Relaxed structures from a DFT study of these cases:
- MoO2Cl2 adsorbed on a full inhibitor layer of 1-hexyne (bound by BuCCH → C6H9* + ½ H2; 5.9 per nm²) on bare Mo(110)
- the reaction MoO2Cl2 → MoO2Cl* + Cl* at a full inhibitor layer of 1-hexyne (bound by BuCCH → C6H9* + ½ H2; 5.9 per nm²) on bare Mo(110)
- the reaction MoO2Cl2 → MoOCl2* + O* at a full inhibitor layer of 1-hexyne (bound by BuCCH → C6H9* + ½ H2; 5.9 per nm²) on bare Mo(110)
- MoO2Cl2 adsorbed on a full inhibitor layer of 1-hexyne (bound by BuCCH → C6H9* + ½ H2; 5.9 per nm²), less one molecule per cell, on bare Mo(110)
- the reaction MoO2Cl2 → MoOCl2* + O* at a full inhibitor layer of 1-hexyne (bound by BuCCH → C6H9* + ½ H2; 5.9 per nm²), less one molecule per cell, on bare Mo(110)
- the reaction MoO2Cl2 → MoO2Cl* + Cl* at a full inhibitor layer of 1-hexyne (bound by BuCCH → C6H9* + ½ H2; 5.9 per nm²), less one molecule per cell, on bare Mo(110)
- the reaction MoO2Cl2 → MoO2Cl2* (between the inhibitors) at a full inhibitor layer of 1-hexyne (bound by BuCCH → C6H9* + ½ H2; 5.9 per nm²), less one molecule per cell, on bare Mo(110)

They can include metastable forms and reference structures, such as a clean host or a free molecule. Learned potentials proposed many of the starting structures, and made any amorphous part.

A slab (C54Cl2H81Mo89O2), relaxed in r2SCAN+rVV10 with the first 44 atoms held:
228
Lattice="12.9631 0 0 -6.1003 11.8623 0 0 0 30" pbc="T T F"
Mo 6.482 0 6
Mo 9.15 0.539 6
Mo 11.819 1.078 6
Mo 1.525 1.618 6
Mo 4.194 2.157 6
Mo 6.863 2.696 6
Mo 9.532 3.235 6
Mo -0.762 3.774 6
Mo 1.906 4.314 6
Mo 4.575 4.853 6
Mo 7.244 5.392 6
Mo -3.05 5.931 6
Mo -0.381 6.47 6
Mo 2.288 7.01 6
Mo 4.957 7.549 6
Mo 7.625 8.088 6
Mo -2.669 8.627 6
Mo 0 9.166 6
Mo 2.669 9.706 6
Mo 5.338 10.245 6
Mo -4.957 10.784 6
Mo -2.288 11.323 6
Mo 0 0 8.223
Mo 2.669 0.539 8.223
Mo 5.338 1.078 8.223
Mo 8.007 1.618 8.223
Mo 10.676 2.157 8.223
Mo 0.381 2.696 8.223
Mo 3.05 3.235 8.223
Mo 5.719 3.774 8.223
Mo 8.388 4.314 8.223
Mo -1.906 4.853 8.223
Mo 0.763 5.392 8.223
Mo 3.431 5.931 8.223
Mo 6.1 6.47 8.223
Mo 8.769 7.01 8.223
Mo -1.525 7.549 8.223
Mo 1.144 8.088 8.223
Mo 3.813 8.627 8.223
Mo 6.482 9.166 8.223
Mo -3.813 9.706 8.223
Mo -1.144 10.245 8.223
Mo 1.525 10.784 8.223
Mo 4.194 11.323 8.223
Mo 6.458 0.012 10.422
Mo 11.823 1.085 10.396
Mo 9.526 3.256 10.43
Mo 7.244 5.386 10.374
Mo 9.899 5.929 10.426
Mo -0.393 6.449 10.43
Mo 4.975 7.537 10.419
Mo -2.663 8.599 10.419
Mo 2.672 9.711 10.387
Mo -4.947 10.763 10.411
Mo 9.154 0.552 10.532
Mo 1.514 1.604 10.473
Mo 4.189 2.183 10.451
Mo 6.856 2.665 10.487
Mo -0.784 3.765 10.507
Mo 1.902 4.321 10.459
Mo 4.561 4.864 10.461
Mo 2.311 7.037 10.473
Mo 7.623 8.105 10.472
Mo 0.026 9.174 10.456
Mo 5.325 10.232 10.528
Mo -2.294 11.333 10.517
Mo -0.009 0.019 12.61
Mo 2.64 0.545 12.621
Mo 5.778 3.887 12.608
Mo 8.378 4.274 12.634
Mo 0.894 5.468 12.597
Mo 6.143 6.458 12.63
Mo 8.729 6.858 12.597
Mo -1.468 7.571 12.573
Mo 1.142 8.055 12.617
Mo 1.524 10.805 12.615
Mo 7.918 1.64 12.735
Mo 3.051 3.242 12.663
Mo 3.494 5.852 12.699
Mo 3.806 8.574 12.709
Mo -3.747 9.608 12.739
Mo -1.171 10.214 12.658
Mo 4.219 11.349 12.723
Mo 10.637 2.152 12.763
Mo 0.414 2.808 12.773
Mo -1.893 4.964 12.781
Mo 6.496 9.082 12.776
Mo 5.263 1.182 12.868
C -0.603 1.564 13.94
C -3.049 8.144 13.927
C -0.159 11.296 13.945
C -0.418 4.54 14.048
C 5.096 7.813 14.044
C 3.118 10.22 13.959
C 7.516 10.29 13.956
C 4.637 2.691 14.072
C 9.349 2.906 14.084
C -4.484 11.26 14.147
C 2.175 9.232 14.163
C 6.928 0.35 14.299
C 11.427 0.607 14.286
C -2.717 6.837 14.27
C 4.337 4.004 14.355
C 0.735 4.102 14.536
C 6.319 7.51 14.524
C 8.205 3.377 14.575
H 2.872 0.774 15.252
H 1.005 7.786 15.262
C 2.101 0.004 15.439
C 1.506 8.756 15.432
C 4.288 4.843 15.618
H 3.384 5.47 15.593
H 5.116 5.557 15.574
C 11.113 0.174 15.704
C 7.435 0.376 15.729
H -2.126 5.335 15.694
C -2.716 6.255 15.664
H 8.033 7.918 15.684
H 0.692 9.46 15.653
C 7.017 7.541 15.839
H 1.956 11.341 15.838
H 3.948 11.82 15.771
H 1.254 0.532 15.888
H 8.115 1.21 15.882
H 2.206 3.374 15.885
C 7.569 3.591 15.893
C 1.181 3.734 15.899
H 7.081 4.571 15.887
H 9.218 5.959 15.896
H -2.546 10.373 15.925
H 5.511 11.071 15.854
H 6.749 2.874 15.989
H 0.567 2.859 16.149
H 7.146 6.504 16.178
H -4.181 10.002 16.45
C -3.442 10.81 16.381
H 3.134 7.815 16.493
H 11.113 2.132 16.622
H -1.186 7.49 16.56
C 2.433 8.646 16.638
H 5.697 1.198 16.732
C -2.235 7.222 16.742
H -2.803 8.155 16.669
H 6.27 9.382 16.676
H 3.05 9.552 16.697
H -0.361 11.313 16.677
C 6.371 0.336 16.821
C 11.502 1.126 16.827
H 0.017 5.309 16.791
H -0.373 1.218 16.883
H 1.746 5.555 16.927
H 5.247 3.501 17.015
C 4.369 4.144 16.98
H 9.362 4.146 16.974
C 0.964 4.791 16.982
C 6.341 8.326 16.96
H 3.514 3.487 17.149
C 8.502 3.485 17.104
H 5.314 7.971 17.094
H 8.913 2.474 17.17
H 3.72 0.265 17.71
C -3.14 11.342 17.773
H 5.342 5.796 17.95
H 1.103 7.516 17.899
C 1.64 8.47 17.927
H 3.597 5.87 17.996
H 0.866 9.246 17.972
H 9.877 0.591 18.123
H 1.435 0.994 18.104
C 4.445 5.182 18.097
C -2.399 6.625 18.134
H 8.108 8.644 18.146
C 7.019 0.304 18.202
C 10.972 0.602 18.158
H -1.799 5.71 18.209
H 7.671 1.175 18.306
H 7.399 4.867 18.318
H 9.522 6.309 18.26
C 7.12 8.183 18.264
H 1.581 11.295 18.261
H 5.171 11.414 18.261
H 0.052 3.497 18.417
C 7.762 3.834 18.387
C 0.931 4.147 18.365
H 7.312 7.118 18.447
H -2.692 10.537 18.364
H -5.219 11.203 18.376
C 1.732 0.018 18.493
H 6.865 3.21 18.456
H 1.792 3.478 18.479
H -1.006 7.959 19.135
H 3.261 7.755 19.179
C 2.505 8.544 19.176
H 3.033 9.5 19.23
H 5.354 1.135 19.317
H 11.175 2.443 19.285
C -2.027 7.588 19.253
H -2.693 8.455 19.259
H 6.18 9.827 19.333
C 6.035 0.278 19.361
C 11.444 1.388 19.372
H -0.679 11.238 19.352
H -0.435 1.332 19.488
C 4.453 4.589 19.498
C 0.909 5.133 19.523
H 0.043 5.795 19.468
H 1.803 5.76 19.527
C 6.413 8.77 19.477
H 1.921 0.142 19.559
H 9.501 4.255 19.617
C 8.585 3.661 19.653
H 3.564 3.983 19.681
H 5.323 3.952 19.658
H 5.473 8.249 19.668
H 8.874 2.617 19.792
H 1.909 8.436 20.084
H -2.099 7.112 20.233
H 6.552 0.32 20.321
H 10.991 1.009 20.291
H 4.479 5.372 20.26
H 7.031 8.689 20.373
H 8.02 3.969 20.535
H 0.873 4.606 20.478
O 2.293 2.252 21.061
O -2.557 11.707 21.498
Mo 3.267 1.383 22.133
Cl 5.237 2.464 22.431
Cl 2.238 1.21 24.139

A slab (C54Cl2H81Mo89O2), relaxed in r2SCAN+rVV10 with the first 44 atoms held:
228
Lattice="12.9631 0 0 -6.1003 11.8623 0 0 0 30" pbc="T T F"
Mo 6.482 0 6
Mo 9.15 0.539 6
Mo 11.819 1.078 6
Mo 1.525 1.618 6
Mo 4.194 2.157 6
Mo 6.863 2.696 6
Mo 9.532 3.235 6
Mo -0.762 3.774 6
Mo 1.906 4.314 6
Mo 4.575 4.853 6
Mo 7.244 5.392 6
Mo -3.05 5.931 6
Mo -0.381 6.47 6
Mo 2.288 7.01 6
Mo 4.957 7.549 6
Mo 7.625 8.088 6
Mo -2.669 8.627 6
Mo 0 9.166 6
Mo 2.669 9.706 6
Mo 5.338 10.245 6
Mo -4.957 10.784 6
Mo -2.288 11.323 6
Mo 0 0 8.223
Mo 2.669 0.539 8.223
Mo 5.338 1.078 8.223
Mo 8.007 1.618 8.223
Mo 10.676 2.157 8.223
Mo 0.381 2.696 8.223
Mo 3.05 3.235 8.223
Mo 5.719 3.774 8.223
Mo 8.388 4.314 8.223
Mo -1.906 4.853 8.223
Mo 0.763 5.392 8.223
Mo 3.431 5.931 8.223
Mo 6.1 6.47 8.223
Mo 8.769 7.01 8.223
Mo -1.525 7.549 8.223
Mo 1.144 8.088 8.223
Mo 3.813 8.627 8.223
Mo 6.482 9.166 8.223
Mo -3.813 9.706 8.223
Mo -1.144 10.245 8.223
Mo 1.525 10.784 8.223
Mo 4.194 11.323 8.223
Mo 6.459 0.011 10.418
Mo 11.825 1.085 10.395
Mo 4.189 2.184 10.447
Mo 9.526 3.257 10.429
Mo 7.245 5.386 10.374
Mo 9.897 5.93 10.425
Mo -0.392 6.449 10.43
Mo 4.976 7.537 10.42
Mo -2.664 8.599 10.421
Mo 2.672 9.71 10.386
Mo -4.949 10.762 10.412
Mo 9.155 0.553 10.531
Mo 1.514 1.603 10.473
Mo 6.858 2.666 10.486
Mo -0.783 3.767 10.506
Mo 1.9 4.321 10.46
Mo 4.561 4.863 10.46
Mo 2.311 7.037 10.474
Mo 7.624 8.108 10.474
Mo 0.026 9.174 10.455
Mo 5.325 10.232 10.528
Mo -2.295 11.332 10.515
Mo -0.002 0.017 12.609
Mo 2.645 0.542 12.612
Mo 5.78 3.886 12.604
Mo 8.376 4.275 12.639
Mo 0.893 5.468 12.601
Mo 6.141 6.458 12.624
Mo 8.728 6.86 12.6
Mo -1.471 7.574 12.574
Mo 1.144 8.054 12.619
Mo 1.524 10.805 12.612
Mo 7.918 1.636 12.734
Mo 3.05 3.24 12.662
Mo 3.498 5.85 12.702
Mo 3.808 8.572 12.71
Mo -1.175 10.21 12.652
Mo 4.22 11.35 12.72
Mo 10.638 2.155 12.759
Mo 0.411 2.808 12.772
Mo -1.895 4.967 12.78
Mo 6.499 9.09 12.785
Mo -3.75 9.613 12.754
Mo 5.265 1.18 12.855
C -0.604 1.564 13.944
C -3.053 8.144 13.933
C -0.164 11.293 13.931
C -0.423 4.537 14.048
C 5.101 7.81 14.042
C 3.121 10.223 13.956
C 7.514 10.301 13.98
C 4.637 2.685 14.061
C 9.349 2.902 14.079
C 2.177 9.235 14.159
C -4.482 11.266 14.167
C 6.918 0.351 14.291
C 11.429 0.605 14.283
C 4.342 3.999 14.348
C -2.717 6.838 14.273
C 0.739 4.124 14.537
C 6.331 7.518 14.514
C 8.212 3.378 14.583
H 3.076 0.565 15.253
H 1.012 7.784 15.256
C 2.078 0.124 15.413
C 1.508 8.757 15.427
H 1.402 0.971 15.561
C 4.333 4.83 15.616
H 3.459 5.498 15.602
H 5.194 5.503 15.573
H 0.69 9.456 15.647
C 11.087 0.164 15.694
C 7.39 0.373 15.731
H -2.099 5.341 15.687
C -2.704 6.252 15.664
H 8.016 8.009 15.687
H 10.002 0.112 15.776
C 7.032 7.548 15.826
H 5.332 10.991 15.797
H 8.057 1.211 15.907
H 2.192 3.348 15.882
C 7.624 3.582 15.927
C 1.181 3.751 15.902
H 9.237 5.938 15.902
H 1.915 11.342 15.854
H 6.787 2.887 16.042
H 7.165 4.575 15.962
H 7.242 6.512 16.124
H 0.532 2.906 16.167
H -1.196 7.526 16.542
H 3.143 7.826 16.486
C 2.434 8.648 16.634
H -3.271 10.327 16.576
H -0.438 11.304 16.617
H 5.63 1.189 16.7
H 11.342 2.049 16.719
C -2.23 7.217 16.745
H -2.834 8.13 16.704
H 6.124 9.285 16.725
H 3.041 9.561 16.698
C -3.999 11.141 16.679
C 6.296 0.321 16.793
H -0.235 0.972 16.843
C 11.634 0.998 16.844
H 0.114 5.398 16.789
H -4.984 10.672 16.799
H 9.492 4.038 16.918
H 1.854 5.527 16.95
H 5.212 3.395 16.974
C 4.388 4.11 16.967
C 1.022 4.816 16.987
C 6.3 8.233 16.975
H 8.969 2.391 17.135
C 8.606 3.423 17.092
H 3.488 3.522 17.149
H 5.313 7.779 17.109
H 3.436 0.544 17.79
C 2.424 0.139 17.894
H 1.754 1.008 17.902
H 1.115 7.498 17.886
C 1.64 8.458 17.92
H 5.53 5.638 17.953
H 3.801 5.89 18.014
H 0.856 9.224 17.967
C 4.576 5.118 18.097
C -2.337 6.585 18.128
H 8.056 8.656 18.139
C 6.902 0.257 18.191
H 10.027 0.547 18.202
C 11.121 0.453 18.173
H -1.695 5.696 18.168
H 5.223 11.238 18.203
H 1.502 11.277 18.232
H 9.603 6.22 18.268
C 7.109 8.118 18.263
H 7.509 1.151 18.363
H 0.011 3.576 18.405
C 7.964 3.8 18.418
C 0.934 4.165 18.366
H 7.677 4.858 18.389
H 7.384 7.067 18.412
H 7.028 3.244 18.534
H 1.747 3.439 18.476
H -0.987 7.962 19.131
H 3.266 7.756 19.172
C 2.501 8.536 19.172
H 3.017 9.498 19.232
H -0.836 11.083 19.17
C -3.809 11.252 19.209
C 5.873 0.119 19.302
H 5.191 0.976 19.317
C -1.986 7.539 19.259
H -2.694 8.37 19.293
H -3.118 10.408 19.253
H -4.821 10.858 19.331
H -0.143 1.022 19.399
C 11.732 1.122 19.395
H 11.499 2.188 19.418
H 6.064 9.657 19.386
H 9.81 4.069 19.524
C 4.53 4.495 19.483
C 0.973 5.141 19.532
H 1.898 5.721 19.53
H 0.142 5.848 19.491
C 6.381 8.618 19.5
C 8.859 3.54 19.62
H 5.316 3.749 19.609
H 9.082 2.475 19.717
H 3.578 3.997 19.666
H 5.486 8.022 19.692
H 2.505 0.036 20.059
H 1.904 8.415 20.078
H -2.017 7.042 20.231
H 6.349 0.055 20.281
H 11.354 0.683 20.321
H 4.668 5.247 20.264
H 7.018 8.562 20.386
H 8.385 3.866 20.547
H 0.918 4.612 20.485
O 2.928 2.166 21.264
O -1.982 11.743 22.205
Cl 5.985 2.537 22.334
Mo 3.952 1.538 22.453
Cl 3.078 1.929 24.5

A slab (C54Cl2H81Mo89O2), relaxed in r2SCAN+rVV10 with the first 44 atoms held:
228
Lattice="12.9631 0 0 -6.1003 11.8623 0 0 0 30" pbc="T T F"
Mo 6.482 0 6
Mo 9.15 0.539 6
Mo 11.819 1.078 6
Mo 1.525 1.618 6
Mo 4.194 2.157 6
Mo 6.863 2.696 6
Mo 9.532 3.235 6
Mo -0.762 3.774 6
Mo 1.906 4.314 6
Mo 4.575 4.853 6
Mo 7.244 5.392 6
Mo -3.05 5.931 6
Mo -0.381 6.47 6
Mo 2.288 7.01 6
Mo 4.957 7.549 6
Mo 7.625 8.088 6
Mo -2.669 8.627 6
Mo 0 9.166 6
Mo 2.669 9.706 6
Mo 5.338 10.245 6
Mo -4.957 10.784 6
Mo -2.288 11.323 6
Mo 0 0 8.223
Mo 2.669 0.539 8.223
Mo 5.338 1.078 8.223
Mo 8.007 1.618 8.223
Mo 10.676 2.157 8.223
Mo 0.381 2.696 8.223
Mo 3.05 3.235 8.223
Mo 5.719 3.774 8.223
Mo 8.388 4.314 8.223
Mo -1.906 4.853 8.223
Mo 0.763 5.392 8.223
Mo 3.431 5.931 8.223
Mo 6.1 6.47 8.223
Mo 8.769 7.01 8.223
Mo -1.525 7.549 8.223
Mo 1.144 8.088 8.223
Mo 3.813 8.627 8.223
Mo 6.482 9.166 8.223
Mo -3.813 9.706 8.223
Mo -1.144 10.245 8.223
Mo 1.525 10.784 8.223
Mo 4.194 11.323 8.223
Mo 11.816 1.076 10.37
Mo 1.51 1.607 10.44
Mo -0.767 3.777 10.441
Mo 7.284 5.376 10.405
Mo 9.886 5.934 10.432
Mo 4.981 7.536 10.39
Mo -2.648 8.608 10.418
Mo 2.659 9.711 10.411
Mo -4.962 10.736 10.396
Mo -2.318 11.354 10.442
Mo 6.431 0.035 10.535
Mo 9.149 0.551 10.501
Mo 4.174 2.192 10.488
Mo 6.852 2.721 10.486
Mo 9.53 3.253 10.473
Mo 1.911 4.308 10.453
Mo 4.559 4.866 10.476
Mo -0.35 6.451 10.467
Mo 2.295 7.028 10.492
Mo 7.617 8.089 10.463
Mo 0.028 9.184 10.464
Mo 5.323 10.208 10.506
Mo -1.506 7.55 12.493
Mo 2.587 0.518 12.586
Mo 0.314 2.699 12.643
Mo 5.829 3.946 12.648
Mo 6.175 6.456 12.606
Mo -3.813 9.701 12.626
Mo -1.219 10.263 12.585
Mo 6.861 11.811 12.589
Mo 7.834 1.601 12.74
Mo 2.882 3.28 12.736
Mo 0.858 5.434 12.708
Mo 3.537 5.866 12.654
Mo 8.79 6.979 12.656
Mo 3.831 8.515 12.695
Mo 1.768 10.569 12.683
Mo 4.272 11.368 12.667
Mo 10.588 2.146 12.758
Mo 8.466 4.314 12.787
Mo -1.858 4.9 12.779
Mo 6.507 9.043 12.79
Mo 4.972 1.444 12.9
Mo 1.205 8.075 12.872
C 0.146 11.749 12.895
C -0.631 1.482 13.887
O -0.607 8.842 13.855
C -0.414 4.248 14
C 5.108 7.765 14.014
C 3.364 10.221 13.999
C 7.534 10.249 13.976
C 6.845 0.437 14.081
C 9.21 2.622 14.09
C 4.506 2.998 14.102
C -2.624 6.668 14.12
C -4.495 11.231 14.196
C 11.385 0.587 14.297
C 4.176 4.34 14.271
C 0.784 3.798 14.426
C 9.727 5.428 14.411
C 6.254 7.341 14.549
C 2.53 9.246 14.463
C 8.046 3.042 14.564
Cl 0.924 6.65 14.821
Mo -2.49 8.5 14.873
H 2.555 0.879 15.412
H 0.688 10.678 15.438
H 4.342 6.122 15.467
C -3.879 11.698 15.493
C 0.726 11.771 15.49
C 3.916 5.12 15.556
H 2.84 5.293 15.622
H -2.953 11.123 15.602
C 11.039 0.225 15.717
H 3.897 11.771 15.736
H 0.942 2.288 15.809
H 6.333 2.929 15.76
C 1.27 3.334 15.765
H 2.357 3.276 15.801
C 10.076 4.989 15.845
O -3.878 8.765 15.814
H 7.809 0.161 15.895
C 7.361 3.284 15.856
H 9.932 3.915 15.921
H 7.276 4.372 15.941
H -1.804 5.142 15.881
C 6.76 7.108 15.909
H 7.842 7.105 15.906
C 2.384 8.821 15.92
H 2.813 7.818 16.002
H 5.518 11.186 15.956
H 1.32 8.691 16.127
H 6.456 6.087 16.173
H -1.271 11.662 16.305
C 5.77 0.299 16.538
H 5.564 1.371 16.537
H 10.606 2.136 16.596
H 6.438 9.091 16.666
H -5.143 10.497 16.728
H 0.593 0.356 16.817
C 11.246 1.276 16.799
H -0.696 1.66 16.793
Cl -1.102 8.656 16.821
C -4.697 11.492 16.76
C 4.384 4.522 16.883
H 5.467 4.459 16.905
H -3.451 6.78 16.917
H 4.021 3.491 16.989
H -0.377 4.022 16.954
C 0.716 4.049 16.993
H 0.99 5.108 16.991
H 5.137 7.972 17.011
C 6.227 8.061 16.968
C 2.958 9.668 17.049
H 4.043 9.763 16.972
H 2.555 10.679 17.015
H 8.138 1.666 17.068
C 7.994 2.744 17.141
C 9.524 5.701 17.077
H 8.987 3.168 17.282
H 8.497 5.402 17.297
H 0.381 10.627 17.845
H -2.995 10.858 17.849
H 4.336 6.387 17.922
C 0.181 11.698 17.906
H 2.811 0.722 17.955
C 3.913 5.387 18.049
H 2.829 5.517 17.988
C -3.785 11.606 17.968
H 7.25 0.311 18.078
H 9.857 0.355 18.141
H -1.552 5.815 18.076
C 10.908 0.66 18.153
H 0.839 2.351 18.298
H 6.157 2.663 18.265
H 2.29 3.308 18.256
C 1.2 3.384 18.275
C -2.555 5.428 18.288
C 6.844 7.768 18.329
H 7.897 8.065 18.304
H 5.38 11.592 18.264
C 7.157 3.093 18.364
H 7.013 4.179 18.382
H 10.522 4.346 18.423
H 1.505 8.77 18.356
C 2.57 9.029 18.385
H 6.844 6.683 18.497
H 3.098 8.075 18.491
C 5.391 0.094 19.114
H 4.943 1.091 19.096
H -1.516 11.23 19.178
H 10.64 2.505 19.258
H 6.034 9.523 19.31
C -4.483 11.392 19.3
H 0.781 0.22 19.434
C 11.156 1.55 19.359
C 4.292 4.864 19.429
H -4.877 10.377 19.369
H -0.747 1.765 19.491
C 0.761 4.12 19.533
H 1.136 5.147 19.536
H -3.115 7.15 19.468
C 6.123 8.447 19.481
H 3.974 3.827 19.569
H -0.327 4.171 19.6
H 5.371 4.901 19.589
C -3.081 6.062 19.567
H 5.112 8.051 19.599
C 2.839 9.904 19.603
H 2.245 10.82 19.565
H 8.034 1.604 19.686
C 7.776 2.665 19.686
H 3.888 10.193 19.668
H 8.871 5.717 19.798
H 8.689 3.226 19.891
H 5.974 0.015 20.035
H -3.796 11.538 20.136
H 3.823 5.462 20.212
H 10.796 1.077 20.275
H 1.13 3.627 20.435
H -2.443 5.825 20.421
H 6.65 8.304 20.427
H 7.087 2.84 20.515
H 2.58 9.381 20.526

A slab (C54Cl2H81Mo89O2), relaxed in r2SCAN+rVV10 with the first 44 atoms held:
228
Lattice="12.9631 0 0 -6.1003 11.8623 0 0 0 30" pbc="T T F"
Mo 6.482 0 6
Mo 9.15 0.539 6
Mo 11.819 1.078 6
Mo 1.525 1.618 6
Mo 4.194 2.157 6
Mo 6.863 2.696 6
Mo 9.532 3.235 6
Mo -0.762 3.774 6
Mo 1.906 4.314 6
Mo 4.575 4.853 6
Mo 7.244 5.392 6
Mo -3.05 5.931 6
Mo -0.381 6.47 6
Mo 2.288 7.01 6
Mo 4.957 7.549 6
Mo 7.625 8.088 6
Mo -2.669 8.627 6
Mo 0 9.166 6
Mo 2.669 9.706 6
Mo 5.338 10.245 6
Mo -4.957 10.784 6
Mo -2.288 11.323 6
Mo 0 0 8.223
Mo 2.669 0.539 8.223
Mo 5.338 1.078 8.223
Mo 8.007 1.618 8.223
Mo 10.676 2.157 8.223
Mo 0.381 2.696 8.223
Mo 3.05 3.235 8.223
Mo 5.719 3.774 8.223
Mo 8.388 4.314 8.223
Mo -1.906 4.853 8.223
Mo 0.763 5.392 8.223
Mo 3.431 5.931 8.223
Mo 6.1 6.47 8.223
Mo 8.769 7.01 8.223
Mo -1.525 7.549 8.223
Mo 1.144 8.088 8.223
Mo 3.813 8.627 8.223
Mo 6.482 9.166 8.223
Mo -3.813 9.706 8.223
Mo -1.144 10.245 8.223
Mo 1.525 10.784 8.223
Mo 4.194 11.323 8.223
Mo 11.83 1.092 10.382
Mo 9.523 3.266 10.414
Mo 4.586 4.861 10.419
Mo 7.226 5.398 10.421
Mo -0.386 6.431 10.421
Mo 2.291 7.053 10.443
Mo 4.965 7.52 10.436
Mo -2.66 8.611 10.398
Mo 2.676 9.704 10.364
Mo -4.948 10.789 10.394
Mo 0.351 11.859 10.411
Mo 9.144 0.555 10.501
Mo 1.511 1.612 10.483
Mo 4.183 2.158 10.458
Mo 6.847 2.679 10.5
Mo -0.791 3.752 10.518
Mo 1.884 4.319 10.455
Mo 9.88 5.935 10.456
Mo 7.641 8.08 10.505
Mo 0 9.157 10.485
Mo 5.338 10.241 10.499
Mo -2.286 11.305 10.547
Mo 3.109 3.268 12.532
Mo 0 0.038 12.614
Mo 7.973 1.61 12.618
Mo 8.367 4.306 12.596
Mo 0.844 5.491 12.58
Mo -1.533 7.525 12.606
Mo 1.157 8.069 12.62
Mo 1.563 10.763 12.571
Mo 5.365 1.088 12.744
Mo 10.666 2.156 12.7
Mo 3.421 5.919 12.737
Mo 6.095 6.481 12.68
Mo 8.782 6.977 12.655
Mo 3.81 8.622 12.692
Mo 6.509 9.111 12.715
Mo -3.808 9.719 12.732
Mo 4.225 11.368 12.689
Mo 2.629 0.536 12.779
Mo 5.775 3.828 12.759
Mo -1.911 4.895 12.757
Mo -1.153 10.091 12.757
Mo 0.448 2.889 13.049
C 3.137 10.261 13.933
C -0.023 11.21 13.928
C -0.658 1.564 13.961
O 2.166 2.205 13.975
C 9.794 3.414 13.998
C 5.158 8.005 14.033
C 7.457 10.311 13.952
C -2.678 8.694 14.073
C 6.975 0.362 14.195
C 3.818 4.414 14.224
C -0.513 4.763 14.163
C 2.219 9.268 14.204
C 11.369 0.594 14.267
O 4.045 0.76 14.26
C -4.608 11.273 14.328
C 9.431 4.62 14.46
C 6.347 7.669 14.541
C 3.76 5.685 14.717
C -1.742 7.942 14.662
Mo 4.312 2.581 14.822
C 0.47 4.16 14.779
Cl 6.42 3.617 15.258
C 7.596 0.683 15.534
H 8.503 0.081 15.612
H 7.94 1.719 15.554
H 1.563 7.818 15.614
C 1.653 8.908 15.559
H 0.632 9.306 15.602
C 11.168 0.133 15.692
H 7.998 5.412 15.692
H 8.068 8.093 15.702
H 2.233 0.823 15.777
C 9.072 5.242 15.755
H 9.5 6.242 15.841
H 4.204 11.338 15.762
C -4.346 11.714 15.757
H -1.545 6.323 15.928
C 7.032 7.778 15.863
H -2.6 10.506 15.945
H 5.923 11.347 15.904
H 2.15 4.073 16.05
C -1.3 7.392 15.961
H -0.212 7.383 15.986
H 3.81 7.352 15.971
C 1.078 3.881 16.093
C 3.669 6.276 16.071
H 1.021 2.795 16.234
H 7.104 6.772 16.276
H -5.315 11.835 16.251
H 2.616 6.143 16.365
H 5.69 0.838 16.536
H -4.064 9.76 16.544
C -3.508 10.7 16.522
H 10.159 1.781 16.627
H 11.905 1.942 16.617
H 6.413 9.701 16.649
C 6.679 0.419 16.723
C 11.09 1.22 16.75
H 3.457 9.081 16.753
C 2.414 9.405 16.787
H 2.446 10.495 16.785
H 0.417 11.202 16.825
H 8.919 3.429 16.897
C 6.379 8.648 16.937
C 9.32 4.438 17.028
H 5.323 8.383 17.023
H 5.573 6.039 17.058
Cl 3.863 2.4 17.17
H 10.391 4.322 17.222
H 4.542 4.641 17.177
C 4.538 5.727 17.199
C -1.845 8.03 17.23
H -2.936 8.101 17.169
H -0.615 4.506 17.269
C 0.476 4.582 17.304
H 0.707 5.653 17.276
H -1.479 9.058 17.301
H 7.295 2.092 17.902
C -3.116 11.126 17.94
H -2.257 11.794 17.879
C 7.236 1.002 18.013
H 7.542 5.139 17.979
C 11.162 0.592 18.136
H 8.267 0.654 18.15
H 1.764 7.838 18.105
C 1.751 8.933 18.074
H 0.694 9.225 18.056
C 8.618 5.129 18.192
H 8.933 6.178 18.212
H 8.084 8.844 18.236
H 4.343 11.627 18.192
H 12.15 0.138 18.252
H 1.559 0.866 18.274
C 7.066 8.445 18.288
H -1.814 6.221 18.382
H -0.366 7.179 18.533
C -1.455 7.25 18.477
H 7.175 7.372 18.466
H -2.778 10.24 18.484
H 0.692 2.912 18.626
C 0.991 3.966 18.601
H 2.084 3.952 18.588
C 4.046 6.183 18.565
H 4.068 7.275 18.625
H 2.993 5.899 18.676
C -4.208 11.804 18.751
H -5.074 11.152 18.878
C 6.4 0.664 19.241
H 5.413 1.122 19.172
H 9.89 1.959 19.222
H 11.589 2.419 19.223
C 10.906 1.567 19.272
C 2.407 9.492 19.329
H 6.021 10.084 19.28
H 0.16 11.446 19.337
H 3.468 9.243 19.364
H 2.327 10.58 19.362
C 6.335 9.058 19.476
H 8.431 3.504 19.617
H 4.834 4.484 19.648
C 8.848 4.511 19.561
H 2.256 0.205 19.747
C 4.853 5.576 19.704
H 5.899 5.889 19.658
H -3.075 7.946 19.747
H 5.442 8.482 19.722
H 9.913 4.444 19.795
C -1.985 7.86 19.767
H -0.596 4.701 19.895
C 0.496 4.669 19.857
H 0.853 5.702 19.9
H -1.578 8.863 19.926
H 6.876 1.021 20.157
H 11.035 1.091 20.247
H 1.94 9.096 20.234
H 8.371 5.108 20.342
H 6.969 9.067 20.365
H -1.714 7.25 20.631
H 4.461 5.872 20.679
H 0.847 4.16 20.756
